Relaxed surfaces of LiMgInO3 (Imm2)

Miller indices refer to the conventional cell with roughly a = 3.1 Å, b = 4.3 Å, c = 9.4 Å. A slab's termination, or an adsorbate's site, needn't be the most stable one. Unless it was free, the lattice is the bulk crystal's, which may come from another functional.

A (010) slab (4 In, 4 Li, 4 Mg and 12 O atoms), relaxed in r2SCAN+rVV10:
24
Lattice="3.0892 0 0 0 9.2523 0 0 0 20.727" pbc="T T F"
O 1.545 4.562 7.055
Li 0 9.039 7.119
O 1.545 1.579 7.154
In 0 3.024 7.193
Mg 0 6.109 7.219
O 1.545 7.462 7.156
Mg 1.545 1.411 9.29
O 0 2.878 9.32
O 0 6.076 9.314
In 1.545 7.651 9.273
O 0 9.209 9.271
Li 1.545 4.618 9.36
O 1.545 1.45 11.413
Mg 0 6.037 11.437
O 1.545 7.505 11.407
Li 0 9.244 11.367
In 0 3.025 11.454
O 1.545 4.583 11.456
Mg 1.545 1.483 13.508
In 1.545 7.65 13.534
O 0 2.836 13.571
Li 1.545 4.413 13.608
O 0 6.205 13.573
O 0 9.188 13.672

A (010) slab with H2O added as an adsorbate (2 H, 8 In, 8 Li, 8 Mg and 25 O atoms), relaxed in r2SCAN+rVV10 with the first 24 atoms held:
51
Lattice="6.1783 0 0 0 9.2523 0 0 0 20.727" pbc="T T F"
O 1.545 4.562 5.805
O 4.634 4.562 5.805
O 1.545 1.579 5.904
O 4.634 1.579 5.904
In 0 3.024 5.943
In 3.089 3.024 5.943
O 1.545 7.462 5.906
O 4.634 7.462 5.906
Li 0 9.039 5.869
Li 3.089 9.039 5.869
Mg 0 6.109 5.969
Mg 3.089 6.109 5.969
Mg 1.545 1.411 8.04
Mg 4.634 1.411 8.04
In 1.545 7.651 8.023
In 4.634 7.651 8.023
O 0 9.209 8.021
O 3.089 9.209 8.021
O 0 2.878 8.07
O 3.089 2.878 8.07
Li 1.545 4.618 8.11
Li 4.634 4.618 8.11
O 0 6.076 8.064
O 3.089 6.076 8.064
Li 3.08 0.004 10.104
Li 6.166 0 10.116
O 1.553 4.578 10.132
O 1.547 1.446 10.169
O 4.631 1.453 10.159
In 0.026 3.023 10.21
In 3.091 3.036 10.215
O 4.655 4.582 10.236
Mg 0.012 6.031 10.175
Mg 3.077 6.027 10.184
O 1.534 7.493 10.162
O 4.621 7.497 10.155
Mg 1.53 1.471 12.258
Mg 4.6 1.456 12.255
O 3.094 2.801 12.331
O 6.119 2.759 12.332
Li 4.951 4.464 12.269
O 3.068 6.209 12.337
O 6.107 6.231 12.341
In 1.514 7.643 12.28
In 4.595 7.675 12.276
O 3.062 9.183 12.413
O 6.168 9.175 12.409
Li 2.335 4.468 12.865
H 0.485 3.705 13.606
H 0.475 5.229 13.757
O 0.894 4.435 14.15

A (010) slab with H2O added as an adsorbate (2 H, 8 In, 8 Li, 8 Mg and 25 O atoms), relaxed in r2SCAN+rVV10 with the first 24 atoms held:
51
Lattice="6.1783 0 0 0 9.2523 0 0 0 20.727" pbc="T T F"
O 1.545 4.562 5.805
O 4.634 4.562 5.805
O 1.545 1.579 5.904
O 4.634 1.579 5.904
In 0 3.024 5.943
In 3.089 3.024 5.943
O 1.545 7.462 5.906
O 4.634 7.462 5.906
Li 0 9.039 5.869
Li 3.089 9.039 5.869
Mg 0 6.109 5.969
Mg 3.089 6.109 5.969
Mg 1.545 1.411 8.04
Mg 4.634 1.411 8.04
In 1.545 7.651 8.023
In 4.634 7.651 8.023
O 0 9.209 8.021
O 3.089 9.209 8.021
O 0 2.878 8.07
O 3.089 2.878 8.07
Li 1.545 4.618 8.11
Li 4.634 4.618 8.11
O 0 6.076 8.064
O 3.089 6.076 8.064
Li 0.003 0 10.14
Li 3.076 9.242 10.126
O 1.542 1.458 10.187
O 4.636 1.451 10.158
In 0.01 3.02 10.215
In 3.094 3.019 10.204
O 1.55 4.584 10.211
O 4.642 4.578 10.201
Mg 3.092 6.038 10.171
Mg 6.176 6.035 10.181
O 1.542 7.501 10.152
O 4.625 7.488 10.152
Mg 4.615 1.456 12.235
Mg 1.563 1.467 12.348
O 6.119 2.846 12.344
O 3.103 2.859 12.319
Li 4.712 4.384 12.339
Li 1.721 4.551 12.291
O 3.055 6.193 12.316
O 6.171 6.196 12.32
In 4.619 7.629 12.277
In 1.525 7.662 12.275
O 3.093 9.175 12.395
O 6.15 9.173 12.367
H 0.599 2.546 13.951
O 1.235 1.951 14.432
H 2 2.508 14.619

A (010) slab with H2O added as an adsorbate (2 H, 8 In, 8 Li, 8 Mg and 25 O atoms), relaxed in r2SCAN+rVV10 with the first 24 atoms held:
51
Lattice="6.1783 0 0 0 9.2523 0 0 0 20.727" pbc="T T F"
O 1.545 4.562 5.805
O 4.634 4.562 5.805
O 1.545 1.579 5.904
O 4.634 1.579 5.904
In 0 3.024 5.943
In 3.089 3.024 5.943
O 1.545 7.462 5.906
O 4.634 7.462 5.906
Li 0 9.039 5.869
Li 3.089 9.039 5.869
Mg 0 6.109 5.969
Mg 3.089 6.109 5.969
Mg 1.545 1.411 8.04
Mg 4.634 1.411 8.04
In 1.545 7.651 8.023
In 4.634 7.651 8.023
O 0 9.209 8.021
O 3.089 9.209 8.021
O 0 2.878 8.07
O 3.089 2.878 8.07
Li 1.545 4.618 8.11
Li 4.634 4.618 8.11
O 0 6.076 8.064
O 3.089 6.076 8.064
O 1.544 7.507 10.148
Li 3.1 9.239 10.106
Li 6.167 9.239 10.106
O 4.634 1.443 10.152
O 1.545 1.451 10.169
In 0.003 3.024 10.219
In 3.086 3.024 10.219
O 1.544 4.582 10.206
O 4.634 4.573 10.217
Mg 0 6.035 10.174
Mg 3.089 6.036 10.173
O 4.634 7.499 10.152
Mg 4.635 1.417 12.249
Mg 1.545 1.464 12.245
O 3.133 2.768 12.336
O 6.136 2.768 12.336
O 0.017 6.199 12.292
O 3.072 6.199 12.292
In 4.634 7.616 12.283
In 1.545 7.671 12.272
Li 4.631 4.339 12.36
Li 1.54 4.818 12.443
O 3.097 9.165 12.407
O 6.171 9.164 12.407
H 0.785 3.464 13.848
H 2.31 3.462 13.834
O 1.551 3.929 14.249

A (010) slab (8 In, 8 Li, 8 Mg and 24 O atoms), relaxed in r2SCAN+rVV10 with the first 24 atoms held:
48
Lattice="6.1783 0 0 0 9.2523 0 0 0 20.727" pbc="T T F"
O 1.545 4.562 5.805
O 4.634 4.562 5.805
O 1.545 1.579 5.904
O 4.634 1.579 5.904
In 0 3.024 5.943
In 3.089 3.024 5.943
O 1.545 7.462 5.906
O 4.634 7.462 5.906
Li 0 9.039 5.869
Li 3.089 9.039 5.869
Mg 0 6.109 5.969
Mg 3.089 6.109 5.969
Mg 1.545 1.411 8.04
Mg 4.634 1.411 8.04
In 1.545 7.651 8.023
In 4.634 7.651 8.023
O 0 9.209 8.021
O 3.089 9.209 8.021
O 0 2.878 8.07
O 3.089 2.878 8.07
Li 1.545 4.618 8.11
Li 4.634 4.618 8.11
O 0 6.076 8.064
O 3.089 6.076 8.064
Li 3.081 9.247 10.114
Li 6.17 9.246 10.112
O 1.545 1.447 10.161
O 4.634 1.446 10.16
In 0.013 3.023 10.208
In 3.102 3.023 10.207
O 1.558 4.584 10.205
O 4.647 4.583 10.205
Mg 3.088 6.037 10.183
Mg 6.176 6.036 10.185
O 1.532 7.504 10.156
O 4.621 7.504 10.156
Mg 1.528 1.484 12.259
Mg 4.617 1.483 12.259
O 3.07 2.823 12.319
O 6.159 2.822 12.319
O 3.045 6.2 12.322
O 6.136 6.201 12.323
In 1.511 7.649 12.284
In 4.601 7.648 12.284
Li 4.885 4.449 12.365
Li 1.803 4.455 12.361
O 3.071 9.181 12.425
O 6.161 9.181 12.425
